Relaxed structures: amorphous In65Ge22Hf13 oxide

A learned potential made each cell by melting and quenching, and DFT then relaxed it at 0 K.

A cell of the glass, with its volume free (Ge8Hf5In24O62), relaxed in r2SCAN+rVV10:
99
Lattice="10.9309 0 0 0 10.9309 0 0 0 10.9309" pbc="T T T"
O 3.784 5.575 0.141
In 10.072 7.158 0.176
O 0.049 2.504 0.335
O 7.081 1.003 0.577
O 8.362 5.757 0.57
O 1.074 7.708 0.834
O 1.392 10.81 0.849
O 9.501 10.814 0.959
In 7.243 7.507 1.294
O 1.226 5.04 1.353
O 5.362 3.182 1.53
O 3.838 8.077 1.468
O 4.193 0.257 1.677
In 7.228 4.286 1.681
O 6.323 9.207 2.023
Ge 0.061 10.795 1.971
O 8.585 2.692 2.068
O 9.145 7.85 2.081
In 0.741 3.087 2.19
O 5.979 5.918 2.213
In 7.688 10.778 2.206
In 2.116 7.058 2.526
Hf 4.545 1.86 2.777
Hf 4.49 9.617 2.866
O 2.594 2.652 3.003
O 10.856 1.258 3.084
O 0.268 9.639 3.26
O 6.257 0.897 3.438
O 3.355 5.58 3.491
Ge 5.114 5.309 3.628
O 10.518 3.905 3.724
Ge 8.914 3.126 3.768
O 7.803 4.484 3.919
O 0.633 6.882 4.029
In 9.739 8.193 4.001
O 3.135 8.381 3.961
O 5.01 3.606 4.076
O 8.586 10.164 4.146
O 3.624 0.332 4.186
In 2.802 3.832 4.664
O 5.583 9.4 4.663
In 10.469 0.107 4.908
O 8.659 1.919 4.984
O 5.803 6.189 5.016
In 10.716 5.372 5.236
In 6.885 10.899 5.213
O 9.043 6.832 5.5
In 1.659 7.886 5.676
In 4.688 7.853 5.682
Ge 3.147 0.067 5.817
In 7.54 5.413 5.95
O 10.792 9.084 5.861
O 1.507 0.731 6.103
O 1.38 4.265 6.103
O 3.758 3.226 6.373
O 3.218 6.588 6.36
O 9.441 4.19 6.51
O 2.983 9.373 6.516
O 10.058 1.055 6.794
O 6.868 1.148 6.865
O 4.32 0.624 6.99
O 6.894 3.67 7.011
O 0.515 6.503 6.97
Hf 8.513 2.38 7.132
Hf 5.257 2.506 7.374
In 3.008 4.928 7.527
In 9.952 7.761 7.512
O 5.481 8.494 7.487
Ge 0.652 1.137 7.654
O 8.441 9.125 7.886
O 7.374 6.347 7.955
In 0.019 4.5 8.154
O 1.291 2.599 8.36
In 4.15 9.837 8.394
O 4.636 4.135 8.595
Hf 6.93 8.132 8.798
O 9.311 3.252 8.903
O 0.11 0.381 9.159
O 8.191 0.902 9.176
O 1.727 5.169 9.248
O 9.899 6.058 9.203
O 5.338 1.705 9.319
In 8.081 5.059 9.441
O 10.844 8.576 9.45
O 2.643 10.799 9.363
O 3.362 8.111 9.603
O 5.96 9.939 9.575
In 9.385 10.07 9.628
Ge 6.559 0.597 9.907
In 1.661 1.469 10.319
In 1.681 9.18 10.378
In 4.971 3.499 10.502
O 7.158 3.58 10.527
O 5.93 7.172 10.458
O 8.252 8.427 10.458
In 8.958 2.179 10.847
O 2.858 3.083 10.924
Ge 2.211 4.746 10.879
Ge 4.241 7.289 10.877

A cell of the glass, with its volume free (Ge8Hf5In24O62), relaxed in r2SCAN+rVV10:
99
Lattice="11.0328 0 0 0 11.0328 0 0 0 11.0328" pbc="T T T"
O 5.062 3.648 0.153
O 0.356 8.512 0.338
O 8.318 10.364 0.449
Hf 1.867 9.883 0.49
Ge 8.072 6.438 0.633
O 5.717 9.318 0.706
O 3.036 8.307 0.882
O 0.955 4.649 0.984
In 0.309 6.593 1.018
O 9.464 5.863 1.417
In 9.97 0.928 1.578
O 3.428 5.489 1.695
O 6.762 6.937 1.688
O 4.704 0.754 1.84
In 4.757 4.01 2.199
Ge 6.216 8.512 2.224
O 2.153 10.713 2.223
O 3.025 2.727 2.307
In 3.115 7.18 2.749
O 10.39 10.194 2.721
In 1.34 3.852 2.802
In 6.475 0.771 2.918
O 10.966 2.334 2.913
O 0.953 7.41 2.905
O 7.108 9.76 3.045
O 8.493 1.112 3.159
O 6.162 2.812 3.225
Hf 3.272 1.023 3.338
O 4.889 8.206 3.295
In 1.068 9.566 3.726
O 8.646 7.564 3.821
O 8.39 4.534 3.876
O 4.912 5.038 4.038
In 8.938 9.613 4.055
In 9.407 2.625 4.297
O 1.911 5.15 4.346
O 4.935 0.215 4.408
O 2.622 8.262 4.615
O 1.931 0.146 4.746
Ge 8.727 6.093 4.667
Hf 6.49 4.028 4.781
O 3.204 2.34 4.961
In 0.925 6.867 5.099
In 4.379 9.218 5.155
O 10.975 8.79 5.384
In 3.502 4.527 5.639
O 10.141 5.814 5.66
O 7.174 5.88 5.664
O 7.817 2.751 5.783
O 10.782 2.822 5.805
O 8.774 10.503 5.928
In 1.43 1.676 6.067
O 6.098 8.498 6.174
In 4.665 1.336 6.308
O 5.307 3.367 6.284
O 4.285 6.364 6.398
Ge 5.923 6.797 6.615
O 2.052 3.714 6.93
O 4.15 10.359 6.854
Hf 10.224 9.595 7.082
In 11.029 4.4 7.201
O 1.266 6.314 7.154
O 6.503 0.856 7.336
O 8.62 8.27 7.263
In 7.197 9.893 7.405
Ge 7.519 2.293 7.459
O 0.687 0.044 7.558
O 3.079 1.521 7.821
O 9.097 2.27 8.189
O 6.483 6.32 8.223
In 2.644 10.479 8.214
In 8.545 6.711 8.507
Ge 2.444 3.003 8.621
O 6.859 3.453 8.632
Ge 1.394 7.262 8.625
O 11.002 8.332 8.571
O 0.635 2.918 8.747
O 9.664 5.053 8.659
O 9.217 10.5 8.718
O 2.752 8.417 8.765
O 3.683 4.319 8.864
In 10.551 1.192 9.256
O 6.248 9.395 9.256
Hf 5.549 4.818 9.551
In 8.724 3.624 9.903
O 1.385 6.212 10.002
In 4.398 8.373 10.248
O 3.274 10.639 10.244
O 4.645 6.376 10.301
O 2.617 2.581 10.397
O 8.522 7.625 10.409
In 9.803 9.342 10.393
O 6.23 0.974 10.459
O 7.422 5.145 10.633
Ge 6.768 10.386 10.663
O 0.214 0.001 10.869
In 2.754 4.834 10.874
In 4.322 1.553 10.986
O 9.56 2.132 10.956

A cell of the glass, with its volume free (Ge8Hf5In24O62), relaxed in r2SCAN+rVV10:
99
Lattice="10.8002 0 0 0 10.8002 0 0 0 10.8002" pbc="T T T"
In 0.18 7.066 0.259
O 3.112 1.212 0.399
O 6.861 7.554 0.441
Ge 6.589 0.632 0.664
O 9.629 8.642 0.837
In 8.238 5.685 0.897
O 4.537 6.584 1.025
O 10.451 5.135 1.071
Ge 2.88 6.155 1.125
Hf 3.944 2.873 1.21
O 0.256 2.581 1.381
O 5.16 10.104 1.372
Hf 1.365 0.825 1.49
O 8.041 0.198 1.577
O 5.589 1.727 1.656
O 2.693 4.525 1.739
O 1.708 7.213 1.887
In 5.515 8.152 2.021
O 7.707 3.634 2.137
In 9.055 2.048 2.205
O 2.162 10.019 2.331
Hf 9.234 9.522 2.541
O 10.46 0.419 2.7
O 2.785 1.924 2.716
In 0.829 4.238 2.862
O 8.496 6.082 2.89
In 4.078 0.086 3.008
O 7.416 8.748 3.095
O 4.919 3.521 3.239
Ge 6.629 3.219 3.501
O 10.535 8.371 3.523
O 4.02 8.812 3.536
Hf 1.766 8.455 3.589
O 5.775 6.741 3.659
Ge 7.461 7.115 3.816
O 7.271 1.602 3.901
O 10.106 2.96 3.877
O 0.216 5.765 4.168
O 2.193 4.205 4.539
In 9.25 4.806 4.711
In 10.659 0.948 4.835
In 3.553 2.746 4.817
O 2.571 7.062 4.83
O 9.071 10.218 4.751
O 7.235 4.222 4.88
O 4.258 0.721 4.96
O 1.197 9.862 5.048
In 7.199 0.113 5.342
O 8.336 7.052 5.325
In 4.556 7.708 5.261
In 10.072 8.636 5.719
O 1.614 1.755 5.794
Hf 1.535 5.593 5.836
O 6.408 8.935 5.941
In 2.653 0.029 6.35
O 9.595 1.575 6.533
O 4.766 3.17 6.502
O 10.438 4.669 6.48
O 5.69 6.506 6.49
O 0.445 7.279 6.679
O 3.703 9.049 6.732
In 6.295 4.51 6.803
Ge 7.251 7.437 6.927
In 0.354 2.832 7.233
O 6.883 0.476 7.306
O 2.225 3.869 7.431
O 7.829 5.785 7.547
O 2.621 6.323 7.517
O 8.826 8.254 7.5
In 5.447 9.843 7.802
O 1.081 10.195 7.772
In 9.841 6.218 7.979
In 2.214 8.232 8.085
O 3.826 0.589 8.228
In 8.465 1.392 8.344
In 3.878 2.712 8.35
O 7.139 3.157 8.255
O 6.486 8.074 8.546
Ge 2.486 5.117 8.886
O 4.377 5.082 8.946
O 0.566 5.194 9.013
O 10.228 2.41 9.053
Ge 0.133 10.054 9.248
O 9.198 10.356 9.256
O 0.558 8.332 9.437
O 3.914 8.592 9.443
In 5.355 6.723 9.797
Ge 6.66 3.305 9.926
In 8.183 8.563 9.865
O 6.2 10.6 9.939
O 2.487 3.561 10.024
O 9.141 6.634 9.968
O 5.018 2.709 10.155
O 2.282 6.368 10.295
In 3.995 10.449 10.27
In 0.334 3.662 10.407
O 6.717 4.924 10.536
O 0.84 0.069 10.583
O 7.668 1.996 10.601

A cell of the glass, with its volume free (Ge9Hf4In24O62), relaxed in r2SCAN+rVV10:
99
Lattice="10.8141 0 0 0 10.8141 0 0 0 10.8141" pbc="T T T"
In 6.099 4.541 0.139
In 8.148 7.303 0.059
O 8.637 9.264 0.128
O 5.009 2.855 0.372
O 2.293 7.269 0.429
In 10.674 9.258 0.591
In 10.482 2.052 0.66
In 3.611 9.001 0.669
O 1.768 10.164 0.739
O 10.208 4.166 0.844
O 4.491 5.613 1.016
O 3.96 0.494 1.131
O 1.829 2.01 1.074
O 5.681 8.772 1.065
In 3.207 3.728 1.2
In 0.708 6.076 1.173
O 7.083 0.48 1.322
O 10.048 0.243 1.553
In 5.531 1.707 2.028
O 6.972 4.52 2.17
O 8.146 7.425 2.242
O 1.821 4.773 2.291
Ge 8.501 0.492 2.378
O 0.049 8.184 2.412
In 8.952 4.303 2.62
In 2.499 0.385 2.668
O 8.832 2.192 2.717
O 3.083 9.04 2.794
In 6.6 8.676 2.928
O 4.39 3.381 3.028
O 10.265 5.897 3.036
Ge 9.435 7.445 3.516
O 8.187 10.023 3.558
In 5.698 5.117 3.691
O 5.271 7.158 3.729
O 6.444 1.494 3.878
O 1.026 0.065 4.006
In 1.05 4.871 4.143
O 3.778 1.171 4.187
Ge 3.922 8.276 4.202
In 1.192 8.791 4.204
O 5.293 9.588 4.284
O 2.528 6.948 4.363
O 9.735 3.863 4.628
O 1.934 2.995 4.675
Ge 3.706 2.976 4.691
O 8.167 6.602 4.676
In 8.043 2.473 4.941
O 10.066 8.432 4.917
O 4.175 4.749 5.165
Hf 5.369 0.479 5.326
O 9.633 1.14 5.313
O 6.693 4.068 5.324
O 2.931 9.162 5.445
In 0.854 1.368 5.624
In 8.751 10.185 5.774
O 0.848 5.579 6.03
O 7.125 0.972 6.345
O 4.545 2.407 6.252
O 7.408 8.781 6.344
In 2.84 6.292 6.366
Ge 7.889 7.121 6.35
In 10.167 4.31 6.652
Hf 5.462 4.32 6.976
O 4.456 7.65 7.112
O 4.523 10.737 7.091
O 0.653 2.706 7.243
O 6.578 6.175 7.161
O 1.298 10.641 7.153
O 9.292 6.835 7.406
O 3.462 4.661 7.517
In 3.059 9.285 7.595
O 8.543 3.63 7.677
O 1.803 7.548 7.769
O 9.311 0.083 7.888
In 7.917 1.673 8.283
O 5.953 2.97 8.334
Hf 4.686 1.358 8.448
In 1.937 3.728 8.512
Hf 0.06 7.13 8.549
Ge 5.521 7.192 8.476
Ge 0.127 10.722 8.464
O 0.169 5.052 8.707
O 6.33 0.579 9.229
O 5.114 5.575 9.226
O 0.159 9.123 9.235
O 6.833 8.073 9.259
O 3.046 2.141 9.387
O 3.439 10.475 9.475
In 9.285 4.215 9.637
O 4.145 7.799 9.682
O 0.686 0.984 9.772
O 8.87 2.245 10.115
O 2.435 4.831 10.273
O 7.791 5.411 10.304
Ge 3.576 6.236 10.418
Ge 2.441 0.79 10.545
In 6.745 9.921 10.494
O 10.288 6.996 10.551

A cell of the glass, with its volume free (Ge8Hf5In24O62), relaxed in r2SCAN+rVV10:
99
Lattice="10.8693 0 0 0 10.8693 0 0 0 10.8693" pbc="T T T"
O 8.921 0.952 0.029
O 1.999 4.698 0.139
In 6.907 7.641 0.092
In 3.056 6.587 0.235
In 4.413 10.23 0.331
O 4.87 8.126 0.375
O 10.631 9.507 0.423
In 6.991 2.022 0.538
In 2.515 2.73 0.705
O 5.062 3.256 0.796
O 9.247 6.444 0.925
O 7.744 9.418 0.873
O 0.741 1.622 0.978
O 7.822 3.907 1.166
O 3.69 1.09 1.484
O 2.584 9.413 1.54
O 0.699 7.299 1.558
O 6.545 6.405 1.68
Ge 0.914 9.104 1.734
In 9.204 10.491 2.003
O 3.412 6.33 2.184
Ge 10.305 6.294 2.333
Ge 7.127 4.921 2.419
O 6.717 1.655 2.63
O 5.006 9.723 2.643
In 4.714 2.611 2.744
In 4.98 7.632 2.674
O 9.458 1.537 2.842
O 2.473 3.24 2.835
O 0.197 4.867 2.952
O 0.03 9.739 3.067
O 5.615 4.464 3.229
In 3.148 10.822 3.154
In 0.439 2.353 3.268
O 8.14 9.583 3.644
O 8.328 4.594 3.681
In 2.533 5.249 3.656
O 9.705 7.006 3.906
In 6.315 10.765 3.892
O 1.526 0.834 4.243
In 8.128 2.471 4.228
O 6.893 7.102 4.186
O 4.531 1.266 4.319
Ge 8.314 8.058 4.437
O 2.503 9.312 4.443
O 4.185 6.937 4.557
O 10.11 2.929 5.143
In 5.681 5.538 5.073
In 9.956 5.073 5.176
O 1.223 5.13 5.317
Ge 1.21 10.274 5.327
O 7.343 0.959 5.389
O 3.704 4.391 5.369
O 5.754 9.557 5.54
O 6.622 3.668 5.674
In 3.963 8.663 5.738
O 0.278 8.818 5.847
In 4.765 2.539 6.011
O 10.56 0.273 6.149
O 8.596 8.432 6.219
Ge 2.131 4.115 6.501
O 2.656 2.416 6.623
O 8.578 5.605 6.702
O 2.279 10.417 6.848
O 6.042 6.491 6.926
Ge 9.946 9.586 6.966
In 6.623 10.709 7.035
Hf 10.267 2.028 7.146
O 0.502 3.686 7.396
O 5.102 1.159 7.527
O 8.549 2.714 7.58
Hf 7.259 4.182 7.588
O 3.476 7.942 7.554
O 5.17 4.082 7.745
Hf 7.657 7.329 7.775
O 8.699 10.651 7.849
O 2.489 5.155 7.892
In 4.284 6.148 7.964
In 3.079 1.039 8.199
O 6.585 8.981 8.351
O 10.717 8.87 8.455
In 1.993 9.016 8.474
O 0.251 1.224 8.894
O 7.33 5.789 9.111
In 0.944 4.605 9.257
O 10.224 5.911 9.339
O 3.228 2.608 9.577
O 6.927 3.288 9.571
O 8.534 8.021 9.595
O 3.065 10.391 9.599
Hf 4.915 3.713 9.748
In 7.858 10.215 9.787
O 1.645 7.52 9.917
O 4.558 5.667 9.958
O 10.237 3.406 10.219
Hf 10.475 7.689 10.228
O 6.099 0.421 10.399
In 8.698 4.781 10.367
Ge 10.496 1.683 10.476

A cell of the glass, with its volume free (Ge8Hf5In24O62), relaxed in r2SCAN+rVV10:
99
Lattice="10.9176 0 0 0 10.9176 0 0 0 10.9176" pbc="T T T"
In 2.54 5.116 0.095
O 10.073 7.971 0.137
O 0.809 4.078 0.477
In 1.173 8.197 0.587
O 2.835 9.492 0.622
Ge 6.424 0.327 0.818
O 7.559 1.626 1.183
O 9.082 5.574 1.203
O 4.788 0.741 1.348
In 9.113 9.276 1.405
In 4.673 2.881 1.513
O 6.374 7.146 1.539
Ge 9.266 1.78 1.55
O 1.524 6.42 1.634
O 7.033 9.767 1.593
O 1.583 1.153 1.746
O 3.858 4.804 1.749
Hf 7.236 5.393 1.85
In 10.842 4.898 2.084
O 9.739 0.238 2.224
O 0.325 9.052 2.348
In 3.892 9.971 2.311
O 6.367 3.662 2.468
O 9.668 3.081 2.642
In 3.208 6.381 2.951
Hf 0.736 0.042 3.081
O 4.405 8.019 3.076
O 8.57 8.324 3.229
Hf 6.462 8.448 3.283
O 4.101 2.353 3.538
O 5.565 10.293 3.639
O 1.396 3.835 3.67
O 6.939 5.908 3.804
O 10.127 5.571 3.936
O 2.563 10.344 3.865
In 10.543 7.706 3.981
Ge 2.855 3.26 4.4
In 5.843 3.976 4.45
O 1.779 7.313 4.353
O 0.243 1.333 4.636
O 3.707 4.857 4.635
In 10.56 3.422 4.756
O 0.187 9.631 4.908
In 4.693 0.759 4.96
In 8.329 5.765 5.331
O 6.644 8.312 5.345
O 6.169 2.128 5.462
Hf 2.357 9.164 5.58
O 8.882 0.17 5.664
O 8.738 3.697 5.663
O 9.43 7.401 5.831
O 2.951 2.302 5.86
In 2.188 5.947 5.92
Ge 10.724 0.154 6.013
In 8.397 9.13 6.141
O 4.071 10.151 6.146
O 6.335 5.008 6.203
O 3.602 7.591 6.296
O 0.595 4.665 6.427
In 7.974 1.919 6.456
O 1.518 10.706 6.697
O 1.257 7.812 6.938
In 5.318 8.636 6.971
O 10.549 1.549 7.188
O 3.425 5.186 7.527
Ge 5.181 5.189 7.495
In 1.857 1.697 7.57
O 7.087 9.665 7.722
O 10.044 9.711 7.666
O 5.658 6.69 8.248
Ge 0.08 8.292 8.166
O 5.513 3.677 8.422
Hf 0.134 4.771 8.39
O 10.04 6.853 8.429
O 8.061 1.755 8.499
In 2.963 7.221 8.538
O 3.771 1.205 8.573
O 4.198 8.91 8.776
O 1.126 3.141 8.851
In 9.926 0.745 9.071
O 9.182 4.546 9.177
O 1.454 5.9 9.302
Ge 4.545 2.522 9.401
O 1.35 8.666 9.387
Ge 7.393 9.657 9.446
O 1.198 0.557 9.497
In 2.951 10.291 9.609
In 7.533 3.376 9.693
O 7.422 7.967 9.949
O 6.057 10.574 10.129
In 8.934 6.451 10.19
O 8.811 10.33 10.23
In 5.669 6.979 10.434
O 3.688 6.736 10.471
O 5.857 2.349 10.552
O 3.345 3.074 10.602
O 6.854 5.154 10.691
O 9.95 1.994 10.85
In 1.232 2.154 10.884
